Relaxed surfaces of Pb2CdO2Cl2 (C2/m)

Miller indices refer to the conventional cell with roughly a = 12.6 Å, b = 3.9 Å, c = 7.8 Å, beta = 122.6°. A slab's termination, or an adsorbate's site, needn't be the most stable one. Unless it was free, the lattice is the bulk crystal's, which may come from another functional.

A (001) slab (2 Cd, 4 Cl, 4 O and 4 Pb atoms), relaxed in r2SCAN+rVV10:
14
Lattice="3.807 0 0 -1.9035 6.1439 0 0 0 24.6418" pbc="T T F"
Cl 0 5.685 7.25
Pb 1.903 2.912 7.592
O 0 2.132 8.675
Cd 0 0.014 9.095
O 1.904 4.044 9.557
Pb 0 3.281 10.67
Cl 1.903 0.45 11.022
Cl 1.904 3.789 13.62
Pb 0 0.957 13.972
O 1.903 0.194 15.085
Cd 0 4.225 15.546
O 0 2.106 15.966
Pb 1.904 1.326 17.05
Cl 1.903 4.697 17.392

A (001) slab (3 Cd, 6 Cl, 6 O and 6 Pb atoms), relaxed in r2SCAN+rVV10 with the first 7 atoms held:
21
Lattice="3.807 0 0 -1.9035 6.1439 0 0 0 31.0417" pbc="T T F"
Cl 1.903 3.808 13.61
Pb 0 0.966 13.976
O 1.903 0.195 15.08
Cd 0 4.238 15.521
O 0 2.138 15.961
Pb 1.903 1.366 17.065
Cl 1.903 4.669 17.432
Cl 0 5.685 7.25
Pb 1.903 2.912 7.592
O 0 2.132 8.675
Cd 0 0.014 9.095
O 1.904 4.044 9.557
Pb 0 3.281 10.67
Cl 1.903 0.45 11.022
Cl 0 1.883 20.02
Pb 0 5.196 20.372
O 1.903 4.432 21.485
Cd 1.903 2.319 21.946
O 1.904 0.201 22.366
Pb 1.904 5.565 23.45
Cl 0 2.792 23.791
